Relaxed structures: Ra2LuSbO6

One point defect at a time was put into Ra2LuSbO6: O vacancy; O interstitial; Lu interstitial. The perfect cell has 30 atoms. Its lattice was held, and the atoms relaxed.

Ra2LuSbO6 (Fm-3m), relaxed in PBEsol:
{"group": "Fm-3m", "cell": {"a": 8.419}, "sites": [["Lu", "4a", 0, 0, 0], ["O", "24e", 0, 0, 0.261], ["Ra", "8c", 0.25, 0.25, 0.25], ["Sb", "4b", 0, 0, 0.5]]}

A neutral O vacancy in Ra2LuSbO6 (Fm-3m), 30-atom cell, relaxed in PBEsol:
29
Lattice="0 -4.2095 -4.2095 0 -4.2095 4.2095 -12.6286 4.2095 0" pbc="T T T"
O -4.174 -4.21 -2.197
Ra -10.465 -2.105 -2.105
Ra -6.393 -2.105 -2.105
Ra -2.145 -2.105 -2.105
O -8.394 0 -2.144
O -12.569 0 -2.036
O -4.174 -6.407 0
Sb -8.564 -4.21 0
O -6.468 -4.21 0
Lu -4.293 -4.21 0
O -1.978 -4.21 0
O -8.394 -2.144 0
O -12.569 -2.036 0
O -4.174 -2.012 0
Sb -12.604 0 0
O -10.621 0 0
Lu -8.41 0 0
O -6.204 0 0
Sb -4.236 0 0
O -2.195 0 0
Lu -0.124 0 0
O -12.569 2.036 0
O -8.394 2.144 0
O -12.569 0 2.036
Ra -10.465 -2.105 2.105
Ra -6.393 -2.105 2.105
Ra -2.145 -2.105 2.105
O -8.394 0 2.144
O -4.174 -4.21 2.197

A neutral O vacancy in Ra2LuSbO6 (Fm-3m), 30-atom cell, relaxed in r2SCAN:
29
Lattice="0 -4.2282 -4.2282 0 -4.2282 4.2282 -12.6846 4.2282 0" pbc="T T T"
O -4.195 -4.228 -2.218
O -8.427 0 -2.16
Ra -10.512 -2.114 -2.114
Ra -6.414 -2.114 -2.114
Ra -2.154 -2.114 -2.114
O -12.635 0 -2.034
O -4.195 -6.447 0
Sb -8.59 -4.228 0
O -6.5 -4.228 0
Lu -4.308 -4.228 0
O -1.974 -4.228 0
O -8.427 -2.16 0
O -12.635 -2.034 0
O -4.195 -2.01 0
Sb -12.661 0 0
O -10.681 0 0
Lu -8.442 0 0
O -6.219 0 0
Sb -4.253 0 0
O -2.213 0 0
Lu -0.132 0 0
O -12.635 2.034 0
O -8.427 2.16 0
O -12.635 0 2.034
Ra -10.512 -2.114 2.114
Ra -6.414 -2.114 2.114
Ra -2.154 -2.114 2.114
O -4.195 -4.228 2.218
O -8.427 0 2.16

A neutral O interstitial in Ra2LuSbO6 (Fm-3m), 30-atom cell, spin-polarized, relaxed in PBEsol:
{"group": "C2/m", "cell": {"a": 8.419, "b": 8.419, "c": 13.312, "beta": 108.43}, "sites": [["Lu", "2a", 0, 0, 0], ["Lu", "4i", 0.156, 0.5, 0.3321], ["O", "2d", 0, 0.5, 0.5], ["O", "4g", 0, 0.261, 0], ["O", "4i", 0.0781, 0.5, 0.1593], ["O", "4i", 0.081, 0, 0.1713], ["O", "4i", 0.081, 0, 0.6738], ["O", "4i", 0.1076, 0.5, 0.6823], ["O", "4i", 0.2317, 0, 0.4897], ["O", "4i", 0.2389, 0.5, 0.0001], ["O", "8j", 0.1623, 0.2388, 0.3313], ["Ra", "4h", 0, 0.2151, 0.5], ["Ra", "8j", 0.1705, 0.2481, 0.8353], ["Sb", "2b", 0, 0.5, 0], ["Sb", "4i", 0.1615, 0, 0.329]]}

A neutral O interstitial in Ra2LuSbO6 (Fm-3m), 30-atom cell, spin-polarized, relaxed in r2SCAN:
{"group": "C2/m", "cell": {"a": 8.456, "b": 8.456, "c": 13.371, "beta": 108.43}, "sites": [["Lu", "2a", 0, 0, 0], ["Lu", "4i", 0.1561, 0.5, 0.3317], ["O", "2d", 0, 0.5, 0.5], ["O", "4g", 0, 0.2625, 0], ["O", "4i", 0.0781, 0.5, 0.1583], ["O", "4i", 0.0786, 0, 0.6733], ["O", "4i", 0.0817, 0, 0.1721], ["O", "4i", 0.1075, 0.5, 0.6812], ["O", "4i", 0.2328, 0, 0.4886], ["O", "4i", 0.2373, 0.5, 0.9998], ["O", "8j", 0.1625, 0.2375, 0.3311], ["Ra", "4h", 0, 0.2147, 0.5], ["Ra", "8j", 0.1703, 0.2479, 0.8353], ["Sb", "2b", 0, 0.5, 0], ["Sb", "4i", 0.162, 0, 0.3289]]}

A neutral Lu interstitial in Ra2LuSbO6 (Fm-3m), 30-atom cell, spin-polarized, relaxed in PBEsol:
{"group": "C2/m", "cell": {"a": 8.419, "b": 8.419, "c": 13.312, "beta": 108.43}, "sites": [["Lu", "2a", 0, 0, 0], ["Lu", "2d", 0, 0.5, 0.5], ["Lu", "4i", 0.1528, 0.5, 0.3141], ["O", "4g", 0, 0.2607, 0], ["O", "4i", 0.0608, 0.5, 0.1516], ["O", "4i", 0.0899, 0.5, 0.6663], ["O", "4i", 0.0908, 0, 0.1649], ["O", "4i", 0.0968, 0, 0.6815], ["O", "4i", 0.2372, 0.5, 0.4849], ["O", "4i", 0.2431, 0.5, 0.0077], ["O", "8j", 0.1567, 0.2478, 0.3227], ["Ra", "4h", 0, 0.1794, 0.5], ["Ra", "8j", 0.1728, 0.2502, 0.8385], ["Sb", "2b", 0, 0.5, 0], ["Sb", "4i", 0.152, 0, 0.3192]]}

A neutral Lu interstitial in Ra2LuSbO6 (Fm-3m), 30-atom cell, spin-polarized, relaxed in r2SCAN:
{"group": "C2/m", "cell": {"a": 8.456, "b": 8.456, "c": 13.371, "beta": 108.43}, "sites": [["Lu", "2a", 0, 0, 0], ["Lu", "2d", 0, 0.5, 0.5], ["Lu", "4i", 0.1521, 0.5, 0.3127], ["O", "4g", 0, 0.2619, 0], ["O", "4i", 0.0616, 0.5, 0.1502], ["O", "4i", 0.0899, 0, 0.1657], ["O", "4i", 0.0919, 0.5, 0.667], ["O", "4i", 0.0969, 0, 0.6838], ["O", "4i", 0.234, 0.5, 0.4812], ["O", "4i", 0.2415, 0.5, 0.0066], ["O", "8j", 0.1562, 0.2461, 0.32], ["Ra", "4h", 0, 0.1794, 0.5], ["Ra", "8j", 0.1728, 0.2503, 0.839], ["Sb", "2b", 0, 0.5, 0], ["Sb", "4i", 0.1511, 0, 0.3181]]}
